Relaxed structures: Pm-3m RuAl(110) on P63/mcm Ti5Si3(10-10)

9 cells of RuAl(110) on 3 of Ti5Si3(10-10), with [2-2-1] along [1-213]; the film is strained by +2.0% and −1.1% in the plane and +0.0% along its normal. The learned potential PET-MAD placed the film on the substrate, for up to three pairs of terminations. DFT then relaxed up to 6 Å on each side of the interface, with the rest of the substrate held and the rest of the film rigid, and the same atoms of each slab alone.

The interface (54 Al, 54 Ru, 36 Si and 60 Ti atoms), relaxed in r2SCAN+rVV10:
204
Lattice="5.1035 7.44 0 -10.207 7.44 0 0 0 38.4" pbc="T T F"
Si 1.276 2.251 7.326
Si -6.381 5.204 7.324
Si -1.277 5.204 7.324
Si -3.827 9.691 7.326
Si 1.276 9.691 7.326
Si -6.381 12.644 7.324
Ti 0.001 0.006 7.694
Ti -7.657 7.449 7.696
Ti -5.103 7.446 7.694
Ti -2.553 7.449 7.696
Ti 0 7.446 7.694
Ti 2.55 7.449 7.696
Ti -1.27 2.777 8.183
Ti -3.825 4.681 8.167
Ti 1.278 4.681 8.167
Ti -6.374 10.217 8.183
Ti -1.27 10.217 8.183
Ti -3.825 12.121 8.167
Si -8.933 6.625 9.826
Si -3.829 6.625 9.826
Si 1.274 6.625 9.826
Si -6.377 8.258 9.828
Si -1.274 8.258 9.828
Si 3.83 8.258 9.828
Ti 1.277 1.898 9.863
Ti -6.382 5.544 9.863
Ti -1.278 5.544 9.863
Ti -3.826 9.338 9.863
Ti 1.277 9.338 9.863
Ti -6.382 12.984 9.863
Ti -1.277 2.793 11.443
Ti -3.83 4.647 11.44
Ti 1.274 4.647 11.44
Ti -6.381 10.233 11.443
Ti -1.277 10.233 11.443
Ti -3.83 12.087 11.44
Ti 0.001 0 11.971
Ti -7.655 7.441 11.97
Ti -5.103 7.44 11.971
Ti -2.552 7.441 11.97
Ti 0.001 7.44 11.971
Ti 2.552 7.441 11.97
Si 1.276 2.261 12.351
Si -6.379 5.179 12.351
Si -1.276 5.179 12.351
Si -3.828 9.701 12.351
Si 1.276 9.701 12.351
Si -6.379 12.619 12.351
Si -1.276 1.459 13.741
Si -3.828 5.981 13.741
Si 1.276 5.981 13.741
Si -6.379 8.899 13.741
Si -1.276 8.899 13.741
Si -3.828 13.421 13.741
Ti -5.105 3.721 14.138
Ti -2.552 3.72 14.105
Ti 0.001 3.719 14.138
Ti 2.555 3.726 14.154
Ti -5.104 11.16 14.155
Ti -2.556 11.154 14.154
Ti -6.382 6.513 14.642
Ti -1.28 6.503 14.643
Ti -8.929 8.367 14.641
Ti 1.28 8.377 14.643
Ti 3.818 6.523 14.662
Ti -3.818 8.358 14.662
Ti -1.267 1.83 16.249
Ti -3.837 5.61 16.249
Ti 1.26 5.61 16.241
Ti -6.381 9.293 16.249
Ti -1.26 9.27 16.241
Ti -3.827 13.027 16.249
Si -3.794 2.928 16.254
Si 1.272 2.886 16.267
Si -1.31 4.512 16.255
Si -3.831 10.308 16.309
Si -6.377 12.012 16.308
Si -1.273 11.994 16.268
Ti -1.271 6.478 17.843
Ti 1.269 8.403 17.843
Ti -6.277 6.542 17.929
Ti -9.035 8.337 17.925
Ti 4.021 6.359 18.234
Ti -4.024 8.521 18.235
Ti -0.01 3.682 18.384
Ti -5.094 3.757 18.384
Ti 2.474 3.838 18.41
Ti -2.475 11.043 18.41
Ti -5.105 11.16 18.429
Ti -2.552 3.72 18.454
Si -1.43 1.416 18.744
Si -3.676 6.024 18.743
Si 1.219 6.071 18.685
Si -1.22 8.809 18.686
Si -6.691 8.972 18.673
Si -3.519 13.347 18.673
Ru -0.001 7.441 20.345
Ru 2.804 6.702 20.415
Ru -2.806 8.182 20.416
Ru -8.442 9.927 20.415
Ru -1.767 12.396 20.414
Ru -1.135 3.209 20.599
Ru -3.971 4.234 20.599
Ru -5.58 9.127 20.63
Ru -4.629 13.197 20.63
Al -1.88 5.725 20.659
Al -7.657 7.441 20.659
Al 1.877 9.159 20.658
Al -0.166 0.778 20.766
Al 0.863 4.872 20.804
Al -4.939 6.666 20.766
Al -0.866 10.011 20.804
Al -3.696 10.716 20.836
Al -6.513 11.608 20.835
Al 0.314 2.861 22.75
Al -5.42 4.583 22.75
Ru -0.572 5.361 22.729
Ru -3.392 6.215 22.707
Al 1.393 7.044 22.69
Al -1.396 7.839 22.69
Ru 3.39 8.669 22.707
Al -7.098 9.53 22.731
Ru 0.569 9.522 22.729
Al -3.112 12.794 22.731
Al -2.553 3.722 22.765
Ru 2.262 4.564 22.778
Al 4.218 6.226 22.76
Ru -6.266 7.057 22.77
Ru -9.047 7.826 22.77
Al -4.22 8.658 22.76
Ru -2.265 10.319 22.779
Ru -5.105 11.162 22.815
Al -0.297 0.832 24.839
Ru -1.131 3.307 24.843
Ru -3.975 4.136 24.843
Ru -6.81 4.965 24.848
Al -1.992 5.785 24.84
Al -4.809 6.612 24.839
Ru 2.818 6.62 24.843
Ru -0.001 7.442 24.828
Ru -2.821 8.263 24.843
Al 1.989 9.098 24.84
Ru -8.503 9.919 24.848
Al 0.838 4.963 24.858
Al -7.657 7.442 24.879
Ru -5.673 9.091 24.854
Al -0.84 9.92 24.858
Al -3.684 10.743 24.877
Al -6.526 11.58 24.877
Ru -4.536 13.232 24.854
Al 0.282 2.895 26.942
Al -2.553 3.722 26.942
Al -5.389 4.549 26.942
Al 4.252 6.202 26.942
Al 1.416 7.029 26.942
Al -1.419 7.855 26.942
Al -4.254 8.682 26.942
Al -7.09 9.509 26.942
Al -3.12 12.815 26.942
Ru -1.702 1.243 26.959
Ru 2.267 4.549 26.959
Ru -0.568 5.376 26.959
Ru -3.403 6.203 26.959
Ru -6.239 7.029 26.959
Ru -9.074 7.856 26.959
Ru 0.566 9.509 26.959
Ru -2.269 10.336 26.959
Ru -5.104 11.163 26.959
Ru 1.7 2.479 29.025
Ru -1.136 3.306 29.025
Ru -3.971 4.133 29.025
Ru 2.834 6.612 29.025
Ru -0.002 7.439 29.025
Ru -2.837 8.266 29.025
Ru -5.672 9.092 29.025
Ru -1.703 12.399 29.025
Ru -4.538 13.226 29.025
Al -0.286 0.826 29.055
Al 0.849 4.959 29.055
Al -1.987 5.786 29.055
Al -4.822 6.613 29.055
Al -7.657 7.439 29.055
Al 1.983 9.093 29.055
Al -0.853 9.919 29.055
Al -3.688 10.746 29.055
Al -6.523 11.573 29.055
Al 0.282 2.892 31.1
Al -2.553 3.719 31.1
Al -5.389 4.545 31.1
Ru 2.267 4.545 31.12
Ru -0.568 5.372 31.12
Ru -3.404 6.198 31.12
Al 4.251 6.199 31.1
Ru -6.239 7.025 31.12
Al 1.416 7.025 31.1
Ru -9.074 7.852 31.12
Al -1.419 7.852 31.1
Al -4.255 8.679 31.1
Ru 3.401 8.678 31.12
Al -7.09 9.505 31.1
Ru 0.566 9.505 31.12
Ru -2.269 10.332 31.12
Ru -5.105 11.158 31.12
Al -3.121 12.812 31.1

The strained slab of Pm-3m RuAl(110) alone (54 Al and 54 Ru atoms), relaxed in r2SCAN+rVV10:
108
Lattice="5.1035 7.44 0 -10.207 7.44 0 0 0 24" pbc="T T F"
Al -0.285 0.831 6.785
Ru 1.7 2.484 6.758
Ru -1.135 3.311 6.758
Ru -3.971 4.138 6.758
Ru -6.806 4.965 6.758
Al 0.849 4.965 6.785
Al -1.986 5.791 6.785
Al -4.821 6.618 6.785
Ru 2.834 6.618 6.758
Al -7.657 7.445 6.785
Ru -0.001 7.444 6.758
Ru -2.837 8.271 6.758
Ru -5.672 9.098 6.758
Al 1.983 9.098 6.785
Al -0.852 9.925 6.785
Al -3.687 10.751 6.785
Al -6.522 11.578 6.785
Ru -4.538 13.231 6.758
Al 0.282 2.897 8.845
Al -2.553 3.724 8.845
Al -5.389 4.55 8.845
Al 4.251 6.204 8.845
Al 1.416 7.03 8.845
Al -1.419 7.857 8.845
Al -4.255 8.683 8.845
Al -7.09 9.51 8.845
Al -3.12 12.817 8.845
Ru -1.703 1.244 8.861
Ru 2.267 4.55 8.861
Ru -0.569 5.377 8.861
Ru -3.404 6.204 8.861
Ru -6.239 7.03 8.861
Ru -9.075 7.857 8.861
Ru 0.565 9.51 8.861
Ru -2.27 10.337 8.861
Ru -5.105 11.164 8.861
Al -0.285 0.831 10.948
Ru 1.7 2.485 10.941
Ru -1.135 3.311 10.941
Ru -3.971 4.138 10.941
Ru -6.806 4.965 10.941
Al 0.849 4.965 10.948
Al -1.986 5.791 10.948
Al -4.821 6.618 10.948
Ru 2.834 6.618 10.941
Al -7.657 7.445 10.948
Ru -0.001 7.445 10.941
Ru -2.837 8.271 10.941
Ru -5.672 9.098 10.941
Al 1.983 9.098 10.948
Al -0.852 9.925 10.948
Al -3.687 10.751 10.948
Al -6.522 11.578 10.948
Ru -4.538 13.231 10.941
Al 0.282 2.899 13.039
Al -2.553 3.725 13.039
Al -5.389 4.552 13.039
Al 4.252 6.205 13.039
Al 1.416 7.032 13.039
Al -1.419 7.859 13.039
Al -4.254 8.685 13.039
Al -7.09 9.512 13.039
Al -3.12 12.819 13.039
Ru -1.702 1.246 13.055
Ru 2.267 4.553 13.055
Ru -0.568 5.38 13.055
Ru -3.403 6.206 13.055
Ru -6.239 7.033 13.055
Ru -9.074 7.859 13.055
Ru 0.566 9.513 13.055
Ru -2.269 10.339 13.055
Ru -5.104 11.166 13.055
Ru 1.7 2.482 15.122
Ru -1.136 3.309 15.122
Ru -3.971 4.136 15.122
Ru -6.806 4.963 15.122
Ru 2.834 6.616 15.122
Ru -0.002 7.442 15.122
Ru -2.837 8.269 15.122
Ru -5.672 9.096 15.122
Ru -4.538 13.229 15.122
Al -0.286 0.829 15.151
Al 0.849 4.963 15.151
Al -1.987 5.789 15.151
Al -4.822 6.616 15.151
Al -7.657 7.443 15.151
Al 1.983 9.096 15.151
Al -0.853 9.923 15.151
Al -3.688 10.749 15.151
Al -6.523 11.576 15.151
Ru -1.702 1.242 17.217
Al 0.282 2.895 17.196
Al -2.553 3.722 17.196
Al -5.389 4.549 17.196
Ru 2.267 4.548 17.217
Ru -0.568 5.375 17.217
Ru -3.404 6.202 17.217
Al 4.251 6.202 17.196
Ru -6.239 7.028 17.217
Al 1.416 7.029 17.196
Ru -9.074 7.855 17.217
Al -1.419 7.855 17.196
Al -4.255 8.682 17.196
Al -7.09 9.509 17.196
Ru 0.566 9.508 17.217
Ru -2.269 10.335 17.217
Ru -5.105 11.162 17.217
Al -3.121 12.815 17.196

The interface (54 Al, 54 Ru, 36 Si and 60 Ti atoms), relaxed in r2SCAN+rVV10:
204
Lattice="5.1035 7.44 0 -10.207 7.44 0 0 0 38.4" pbc="T T F"
Si -3.839 2.916 7.419
Si 1.265 2.915 7.419
Si -1.266 4.529 7.42
Si -3.839 10.355 7.419
Si -6.37 11.969 7.42
Si -1.266 11.969 7.42
Ti -1.284 1.917 7.523
Ti -3.823 5.529 7.522
Ti 1.281 5.529 7.522
Ti -6.388 9.357 7.523
Ti -1.284 9.357 7.523
Ti -3.823 12.969 7.522
Ti -6.378 6.496 9.002
Ti -1.275 6.496 9.002
Ti 3.829 6.496 9.002
Ti -8.932 8.384 9.002
Ti -3.829 8.384 9.002
Ti 1.275 8.384 9.002
Ti -5.104 3.72 9.571
Ti -2.551 3.721 9.563
Ti 0 3.72 9.571
Ti 2.552 3.721 9.563
Ti -5.104 11.16 9.571
Ti -2.551 11.161 9.563
Si -1.277 1.449 9.953
Si -3.827 5.991 9.952
Si 1.276 5.991 9.952
Si -6.381 8.889 9.953
Si -1.277 8.889 9.953
Si -3.827 13.431 9.952
Si 1.278 2.254 11.328
Si -6.379 5.185 11.329
Si -1.275 5.185 11.329
Si -3.825 9.694 11.328
Si 1.279 9.694 11.328
Si -6.379 12.625 11.329
Ti 0 0 11.72
Ti -7.655 7.44 11.72
Ti -5.104 7.44 11.72
Ti -2.551 7.44 11.72
Ti 0 7.44 11.72
Ti 2.552 7.44 11.72
Ti -1.276 2.79 12.237
Ti -3.828 4.65 12.237
Ti 1.276 4.65 12.237
Ti -6.379 10.23 12.237
Ti -1.276 10.23 12.237
Ti -3.828 12.09 12.237
Ti -6.388 5.577 13.847
Ti -1.268 5.565 13.84
Si -3.846 6.646 13.843
Si 1.303 6.619 13.85
Si -1.285 8.229 13.835
Ti 1.279 9.283 13.828
Ti 1.271 1.872 13.862
Si -8.907 6.635 13.879
Si 3.82 8.228 13.864
Si -6.404 8.252 13.885
Ti -3.847 9.313 13.851
Ti -6.366 12.99 13.867
Ti -3.813 4.597 15.314
Ti -1.271 2.798 15.435
Ti -1.302 10.236 15.35
Ti 1.262 4.666 15.476
Ti -3.823 12.063 15.474
Ti -6.377 10.167 15.586
Ti -5.129 7.445 16.03
Ti -2.559 7.409 15.965
Ti 0.011 7.404 15.958
Ti 2.549 7.418 16.035
Ti -5.102 14.861 16.012
Ti -7.652 7.436 16.111
Si -6.31 5.104 16.337
Si -1.31 5.152 16.348
Si 1.228 9.724 16.308
Si 1.237 2.318 16.367
Si -3.783 9.684 16.373
Si -6.371 12.563 16.376
Si -3.866 5.835 17.599
Si -1.258 8.923 17.628
Si -1.27 1.502 17.738
Si -3.86 13.367 17.847
Si 1.279 5.999 17.863
Ti -2.56 3.688 18.189
Ti -0.035 3.79 18.218
Si -6.409 8.838 18.212
Ti -5.083 11.094 18.177
Ti -2.538 11.133 18.217
Ti 0.005 11.082 18.315
Ti -7.652 11.158 18.278
Ti -6.379 6.344 18.524
Ti 3.839 6.519 18.545
Ti -3.767 8.175 18.542
Ti -9.028 8.417 18.508
Ti 1.318 8.456 18.476
Ti -1.283 6.56 18.557
Ru -0.765 2.043 20.108
Ru -4.036 12.247 20.21
Ru 0.493 6.229 20.285
Ru -3.605 2.948 20.386
Ru 3.282 5.332 20.481
Al -4.357 5.518 20.459
Ru -5.255 8.009 20.478
Ru -7.953 8.761 20.537
Al -0.478 8.796 20.536
Ru -1.247 11.388 20.481
Al -1.545 4.614 20.622
Ru -2.44 7.191 20.572
Al 1.251 3.691 20.712
Al -3.257 9.789 20.665
Al -6.052 10.454 20.713
Al 2.453 7.852 20.778
Al -4.914 14.577 20.792
Al -7.229 6.332 20.919
Al -2.139 2.564 22.613
Ru -0.156 4.198 22.645
Ru -2.992 5.072 22.602
Al -0.948 6.675 22.64
Ru -1.81 9.21 22.619
Al 0.701 1.753 22.655
Ru -5.724 5.899 22.731
Al 1.821 5.867 22.657
Ru 3.835 7.528 22.731
Al -3.831 7.596 22.704
Ru 0.972 8.343 22.656
Ru -4.649 10.07 22.694
Ru -7.512 10.838 22.73
Al 0.166 10.837 22.653
Al -2.669 11.709 22.68
Al -5.495 12.504 22.666
Ru -8.646 6.747 22.781
Al -6.614 8.381 22.752
Ru -0.713 2.168 24.759
Ru -3.527 2.985 24.753
Al 1.265 3.821 24.788
Al -1.566 4.647 24.755
Al -4.352 5.468 24.8
Ru 3.264 5.469 24.77
Al -7.188 6.303 24.809
Ru 0.427 6.28 24.768
Ru -2.384 7.13 24.758
Ru -5.214 7.978 24.805
Al 2.393 7.951 24.785
Ru -8.073 8.793 24.798
Al -0.414 8.782 24.773
Al -3.22 9.612 24.775
Al -6.076 10.445 24.8
Ru -1.252 11.265 24.765
Ru -4.089 12.097 24.783
Al -4.963 14.572 24.833
Al 0.723 1.756 26.872
Al -2.113 2.583 26.872
Ru -0.128 4.237 26.889
Ru -2.963 5.064 26.889
Ru -5.798 5.891 26.889
Al 1.857 5.89 26.872
Ru -8.633 6.717 26.889
Al -0.979 6.716 26.872
Al -3.814 7.543 26.872
Ru 3.842 7.544 26.889
Al -6.649 8.37 26.872
Ru 1.007 8.37 26.889
Ru -1.829 9.197 26.889
Ru -4.664 10.024 26.889
Al 0.156 10.85 26.872
Ru -7.499 10.851 26.889
Al -2.68 11.676 26.872
Al -5.515 12.503 26.872
Ru -0.695 2.167 28.955
Ru -3.531 2.994 28.955
Al 1.289 3.82 28.985
Al -1.546 4.647 28.985
Al -4.381 5.474 28.985
Ru 3.274 5.473 28.955
Al -7.217 6.3 28.985
Ru 0.439 6.3 28.955
Ru -2.397 7.127 28.955
Ru -5.232 7.954 28.955
Al 2.423 7.954 28.985
Ru -8.067 8.78 28.955
Al -0.412 8.78 28.985
Al -3.247 9.607 28.985
Al -6.083 10.434 28.985
Ru -1.262 11.26 28.955
Ru -4.098 12.087 28.955
Al -4.949 14.567 28.985
Al 0.722 1.753 31.03
Al -2.113 2.58 31.03
Al 1.857 5.886 31.03
Al -0.979 6.713 31.03
Al -3.814 7.54 31.03
Al -6.649 8.366 31.03
Al 0.155 10.846 31.03
Al -2.68 11.673 31.03
Al -5.515 12.5 31.03
Ru -0.128 4.233 31.05
Ru -2.963 5.059 31.05
Ru -5.798 5.886 31.05
Ru -8.634 6.713 31.05
Ru 3.842 7.539 31.05
Ru 1.006 8.366 31.05
Ru -1.829 9.193 31.05
Ru -4.664 10.019 31.05
Ru -7.5 10.846 31.05

The interface (54 Al, 54 Ru, 36 Si and 60 Ti atoms), relaxed in r2SCAN+rVV10:
204
Lattice="5.1035 7.44 0 -10.207 7.44 0 0 0 38.4" pbc="T T F"
Ti -6.381 6.434 7.408
Ti -1.278 6.434 7.408
Ti 3.826 6.434 7.408
Ti -8.931 8.451 7.409
Ti -3.827 8.451 7.409
Ti 1.276 8.451 7.409
Ti -5.101 3.72 7.836
Ti -2.555 3.721 7.834
Ti 0.002 3.72 7.836
Ti 2.549 3.721 7.834
Ti -5.101 11.16 7.836
Ti -2.555 11.161 7.834
Si -1.275 1.453 8.053
Si -3.828 5.988 8.057
Si 1.275 5.988 8.057
Si -6.378 8.893 8.053
Si -1.275 8.893 8.053
Si -3.828 13.428 8.057
Si 1.278 2.285 9.599
Si -6.379 5.155 9.598
Si -1.275 5.155 9.598
Si -3.825 9.725 9.599
Si 1.278 9.725 9.599
Si -6.378 12.595 9.598
Ti 0 0.001 9.896
Ti -7.655 7.44 9.895
Ti -5.104 7.441 9.896
Ti -2.551 7.44 9.895
Ti 0 7.441 9.896
Ti 2.552 7.44 9.895
Ti -1.276 2.781 10.48
Ti -3.828 4.658 10.48
Ti 1.276 4.658 10.48
Ti -6.379 10.221 10.48
Ti -1.276 10.221 10.48
Ti -3.828 12.098 10.48
Ti 1.276 1.86 12.066
Ti -6.379 5.58 12.066
Ti -1.276 5.58 12.066
Ti 3.828 5.58 12.066
Si -8.931 6.638 12.066
Si -3.828 6.638 12.066
Si 1.276 6.638 12.066
Si -6.379 8.242 12.066
Si -1.276 8.242 12.066
Si 3.828 8.242 12.066
Ti -3.828 9.3 12.066
Ti 1.276 9.3 12.066
Ti -6.389 10.248 13.646
Ti -3.822 12.073 13.63
Ti -1.282 2.788 13.682
Ti -3.826 4.638 13.652
Ti 1.284 4.658 13.696
Ti -1.279 10.232 13.659
Ti -0.011 0.011 14.192
Ti -7.661 7.426 14.188
Ti -5.103 7.44 14.17
Ti -2.547 7.441 14.207
Ti 0.006 7.428 14.207
Ti 2.549 7.442 14.233
Si 1.274 2.264 14.601
Si -6.365 5.177 14.587
Si -1.273 5.173 14.598
Si -3.835 9.706 14.563
Si 1.249 9.704 14.61
Si -6.347 12.628 14.615
Si -3.873 5.981 15.921
Si -6.377 8.879 15.901
Si -3.883 13.384 15.89
Si -1.255 1.458 15.99
Si 1.276 6.006 16.026
Si -1.23 8.902 15.957
Ti -5.125 3.749 16.428
Ti -2.56 3.736 16.387
Ti 0.013 3.734 16.426
Ti -5.098 11.11 16.388
Ti -7.634 11.15 16.361
Ti -2.561 11.168 16.359
Ti -3.811 8.374 16.805
Ti -6.473 6.515 16.896
Ti -1.316 6.514 16.886
Ti -8.924 8.313 16.905
Ti 1.32 8.408 16.948
Ti 3.86 6.51 16.983
Ti -4.127 5.795 18.439
Ti -6.228 9.177 18.356
Ti -1.098 9.352 18.446
Ti -3.916 12.985 18.358
Ti -1.14 2.019 18.454
Si 1.513 2.776 18.527
Si -3.752 3.038 18.517
Ti 1.128 5.372 18.487
Si -3.688 10.239 18.528
Si -1.647 4.635 18.589
Si -6.383 11.853 18.553
Si -1.459 11.979 18.564
Ru -8.956 7.754 19.395
Ru -6.118 6.529 20.064
Ru 2.391 4.084 20.433
Al -4.119 8.257 20.422
Ru 0.75 9.085 20.376
Ru -4.991 10.85 20.371
Ru -0.383 5.007 20.518
Ru -3.111 5.764 20.53
Ru 3.598 8.288 20.517
Ru -2.159 10.032 20.479
Al -1.208 7.466 20.591
Al -5.731 13.361 20.577
Al -2.346 3.266 20.746
Al -5.149 4.107 20.676
Al 0.405 2.493 20.792
Al 1.638 6.67 20.762
Al -7.054 9.01 20.787
Al -2.99 12.506 20.791
Al -4.666 6.221 22.59
Ru -2.699 7.897 22.56
Ru -5.497 8.656 22.596
Al -0.676 9.505 22.622
Al -0.13 0.432 22.674
Ru -0.967 2.897 22.75
Ru -3.804 3.733 22.684
Al 1.028 4.569 22.686
Al -1.801 5.401 22.732
Ru 3.053 6.162 22.688
Al -7.471 7.019 22.686
Ru 0.158 7.048 22.676
Al 2.146 8.677 22.674
Ru -8.358 9.512 22.749
Al -3.557 10.36 22.656
Al -6.36 11.132 22.655
Ru -1.523 12.013 22.661
Ru -4.411 12.828 22.724
Al -1.282 7.461 24.748
Al -4.08 8.286 24.738
Ru -2.1 9.929 24.748
Al 0.435 2.483 24.823
Al -2.4 3.328 24.798
Al -5.224 4.138 24.781
Ru 2.432 4.128 24.779
Ru -0.395 4.977 24.787
Ru -3.257 5.811 24.759
Ru -6.052 6.622 24.76
Al 1.587 6.617 24.769
Ru -8.905 7.443 24.759
Ru 3.554 8.268 24.779
Al -6.89 9.081 24.779
Ru 0.726 9.1 24.76
Ru -4.94 10.745 24.762
Al -2.941 12.404 24.782
Al -5.798 13.236 24.818
Al -0.12 0.42 26.864
Ru -0.97 2.901 26.88
Ru -3.805 3.728 26.88
Al 1.014 4.554 26.864
Al -1.821 5.38 26.864
Al -4.657 6.207 26.864
Ru 2.999 6.208 26.88
Al -7.492 7.034 26.864
Ru 0.164 7.034 26.88
Ru -2.671 7.861 26.88
Ru -5.507 8.688 26.88
Al 2.148 8.687 26.864
Ru -8.342 9.514 26.88
Al -0.687 9.514 26.864
Al -3.522 10.34 26.864
Al -6.358 11.167 26.864
Ru -1.537 11.994 26.88
Ru -4.373 12.821 26.88
Ru 2.431 4.138 28.947
Ru -0.404 4.964 28.947
Ru -3.239 5.791 28.947
Ru -6.074 6.618 28.947
Ru -8.91 7.444 28.947
Ru 3.566 8.271 28.947
Ru 0.73 9.098 28.947
Ru -2.105 9.924 28.947
Ru -4.94 10.751 28.947
Al 0.447 2.484 28.976
Al -2.389 3.311 28.976
Al -5.224 4.138 28.976
Al 1.581 6.618 28.976
Al -1.255 7.444 28.976
Al -4.09 8.271 28.976
Al -6.925 9.098 28.976
Al -2.956 12.404 28.976
Al -5.791 13.231 28.976
Al -0.12 0.417 31.021
Ru -0.97 2.897 31.042
Ru -3.806 3.723 31.042
Al 1.014 4.55 31.021
Al -1.821 5.377 31.021
Al -4.657 6.204 31.021
Ru 2.999 6.203 31.042
Al -7.492 7.03 31.021
Ru 0.164 7.03 31.042
Ru -2.672 7.857 31.042
Ru -5.507 8.683 31.042
Al 2.148 8.684 31.021
Ru -8.342 9.51 31.042
Al -0.687 9.51 31.021
Al -3.523 10.337 31.021
Al -6.358 11.164 31.021
Ru -1.537 11.99 31.042
Ru -4.373 12.817 31.042
